Relaxed structures: ScPt3Ge

In ScPt3Ge, every Sc atom was replaced by La or Gd. Each began in the structure of ScPt3Ge, and the atoms and the lattice relaxed within its symmetry.

ScPt3Ge (P4mm), relaxed in PBEsol (our DFT code):
{"group": "P4mm", "cell": {"a": 3.898, "c": 5.873}, "sites": [["Ge", "1b", 0.5, 0.5, 0.6705], ["Pt", "1b", 0.5, 0.5, 0.0697], ["Pt", "2c", 0, 0.5, 0.405], ["Sc", "1a", 0, 0, 0.0513]]}

ScPt3Ge (P4mm), relaxed in PBEsol+U (VASP):
{"group": "P4mm", "cell": {"a": 3.898, "c": 5.872}, "sites": [["Ge", "1b", 0.5, 0.5, 0.6707], ["Pt", "1b", 0.5, 0.5, 0.07], ["Pt", "2c", 0, 0.5, 0.405], ["Sc", "1a", 0, 0, 0.0508]]}

ScPt3Ge (P4mm), relaxed in OFR2 (VASP):
{"group": "P4mm", "cell": {"a": 3.908, "c": 5.876}, "sites": [["Ge", "1b", 0.5, 0.5, 0.6696], ["Pt", "1b", 0.5, 0.5, 0.0683], ["Pt", "2c", 0, 0.5, 0.4056], ["Sc", "1a", 0, 0, 0.0525]]}

ScPt3Ge (P4mm), relaxed in HSE06 (our DFT code):
{"group": "P4mm", "cell": {"a": 3.915, "c": 5.891}, "sites": [["Ge", "1b", 0.5, 0.5, 0.668], ["Pt", "1b", 0.5, 0.5, 0.0664], ["Pt", "2c", 0, 0.5, 0.4068], ["Sc", "1a", 0, 0, 0.0535]]}

ScPt3Ge (P4mm), relaxed in HISS (our DFT code):
{"group": "P4mm", "cell": {"a": 3.906, "c": 5.868}, "sites": [["Ge", "1b", 0.5, 0.5, 0.6673], ["Pt", "1b", 0.5, 0.5, 0.0658], ["Pt", "2c", 0, 0.5, 0.4078], ["Sc", "1a", 0, 0, 0.0528]]}

LaPt3Ge (P4mm), relaxed in PBEsol+U (VASP):
{"group": "P4mm", "cell": {"a": 4.102, "c": 5.608}, "sites": [["Ge", "1b", 0.5, 0.5, 0.6768], ["La", "1a", 0, 0, 0.9583], ["Pt", "1b", 0.5, 0.5, 0.1014], ["Pt", "2c", 0, 0.5, 0.4325]]}

LaPt3Ge (P4mm), relaxed in r2SCAN (our DFT code):
{"group": "P4mm", "cell": {"a": 4.148, "c": 5.624}, "sites": [["Ge", "1b", 0.5, 0.5, 0.6728], ["La", "1a", 0, 0, 0.9628], ["Pt", "1b", 0.5, 0.5, 0.0977], ["Pt", "2c", 0, 0.5, 0.4341]]}

LaPt3Ge (P4mm), relaxed in OFR2 (VASP):
{"group": "P4mm", "cell": {"a": 4.111, "c": 5.621}, "sites": [["Ge", "1b", 0.5, 0.5, 0.6748], ["La", "1a", 0, 0, 0.9631], ["Pt", "1b", 0.5, 0.5, 0.0986], ["Pt", "2c", 0, 0.5, 0.4325]]}

LaPt3Ge (P4mm), relaxed in HSE06 (our DFT code):
{"group": "P4mm", "cell": {"a": 4.134, "c": 5.633}, "sites": [["Ge", "1b", 0.5, 0.5, 0.6724], ["La", "1a", 0, 0, 0.9657], ["Pt", "1b", 0.5, 0.5, 0.0959], ["Pt", "2c", 0, 0.5, 0.4338]]}

LaPt3Ge (P4mm), relaxed in HISS (our DFT code):
{"group": "P4mm", "cell": {"a": 4.129, "c": 5.607}, "sites": [["Ge", "1b", 0.5, 0.5, 0.6721], ["La", "1a", 0, 0, 0.9623], ["Pt", "1b", 0.5, 0.5, 0.0961], ["Pt", "2c", 0, 0.5, 0.4355]]}

GdPt3Ge (P4mm), spin-polarized, relaxed in PBEsol+U (VASP):
{"group": "P4mm", "cell": {"a": 4.027, "c": 5.683}, "sites": [["Gd", "1a", 0, 0, 0.9964], ["Ge", "1b", 0.5, 0.5, 0.674], ["Pt", "1b", 0.5, 0.5, 0.0879], ["Pt", "2c", 0, 0.5, 0.4217]]}

GdPt3Ge (P4mm), spin-polarized, relaxed in r2SCAN (our DFT code):
{"group": "P4mm", "cell": {"a": 4.056, "c": 5.7}, "sites": [["Gd", "1a", 0, 0, 0.9985], ["Ge", "1b", 0.5, 0.5, 0.6717], ["Pt", "1b", 0.5, 0.5, 0.0848], ["Pt", "2c", 0, 0.5, 0.4232]]}

GdPt3Ge (P4mm), spin-polarized, relaxed in OFR2 (VASP):
{"group": "P4mm", "cell": {"a": 4.025, "c": 5.698}, "sites": [["Gd", "1a", 0, 0, 0.9993], ["Ge", "1b", 0.5, 0.5, 0.6732], ["Pt", "1b", 0.5, 0.5, 0.0858], ["Pt", "2c", 0, 0.5, 0.4216]]}

GdPt3Ge (P4mm), spin-polarized, relaxed in HSE06 (our DFT code):
{"group": "P4mm", "cell": {"a": 4.05, "c": 5.707}, "sites": [["Gd", "1a", 0, 0, 0.0004], ["Ge", "1b", 0.5, 0.5, 0.6708], ["Pt", "1b", 0.5, 0.5, 0.0837], ["Pt", "2c", 0, 0.5, 0.4233]]}

GdPt3Ge (P4mm), spin-polarized, relaxed in HISS (our DFT code):
{"group": "P4mm", "cell": {"a": 4.04, "c": 5.686}, "sites": [["Gd", "1a", 0, 0, 0.9987], ["Ge", "1b", 0.5, 0.5, 0.6704], ["Pt", "1b", 0.5, 0.5, 0.0834], ["Pt", "2c", 0, 0.5, 0.4245]]}

GdPt3Ge (P4mm), held on the lattice of ScPt3Ge, spin-polarized, relaxed in PBEsol (our DFT code):
{"group": "P4mm", "cell": {"a": 3.898, "c": 5.873}, "sites": [["Gd", "1a", 0, 0, 0.9927], ["Ge", "1b", 0.5, 0.5, 0.68], ["Pt", "1b", 0.5, 0.5, 0.0856], ["Pt", "2c", 0, 0.5, 0.4216]]}

GdPt3Ge (P4mm), held on the lattice of ScPt3Ge, spin-polarized, relaxed in PBEsol+U (VASP):
{"group": "P4mm", "cell": {"a": 3.898, "c": 5.872}, "sites": [["Gd", "1a", 0, 0, 0.9914], ["Ge", "1b", 0.5, 0.5, 0.6802], ["Pt", "1b", 0.5, 0.5, 0.0861], ["Pt", "2c", 0, 0.5, 0.4219]]}

GdPt3Ge (P4mm), held on the lattice of ScPt3Ge, spin-polarized, relaxed in r2SCAN (our DFT code):
{"group": "P4mm", "cell": {"a": 3.925, "c": 5.886}, "sites": [["Gd", "1a", 0, 0, 0.9932], ["Ge", "1b", 0.5, 0.5, 0.6779], ["Pt", "1b", 0.5, 0.5, 0.0833], ["Pt", "2c", 0, 0.5, 0.4236]]}

GdPt3Ge (P4mm), held on the lattice of ScPt3Ge, spin-polarized, relaxed in OFR2 (VASP):
{"group": "P4mm", "cell": {"a": 3.908, "c": 5.876}, "sites": [["Gd", "1a", 0, 0, 0.9951], ["Ge", "1b", 0.5, 0.5, 0.6788], ["Pt", "1b", 0.5, 0.5, 0.084], ["Pt", "2c", 0, 0.5, 0.4218]]}

GdPt3Ge (P4mm), held on the lattice of ScPt3Ge, spin-polarized, relaxed in HSE06 (our DFT code):
{"group": "P4mm", "cell": {"a": 3.915, "c": 5.891}, "sites": [["Gd", "1a", 0, 0, 0.998], ["Ge", "1b", 0.5, 0.5, 0.6763], ["Pt", "1b", 0.5, 0.5, 0.0816], ["Pt", "2c", 0, 0.5, 0.4228]]}

GdPt3Ge (P4mm), held on the lattice of ScPt3Ge, spin-polarized, relaxed in HISS (our DFT code):
{"group": "P4mm", "cell": {"a": 3.906, "c": 5.868}, "sites": [["Gd", "1a", 0, 0, 0.9961], ["Ge", "1b", 0.5, 0.5, 0.6761], ["Pt", "1b", 0.5, 0.5, 0.0815], ["Pt", "2c", 0, 0.5, 0.4239]]}
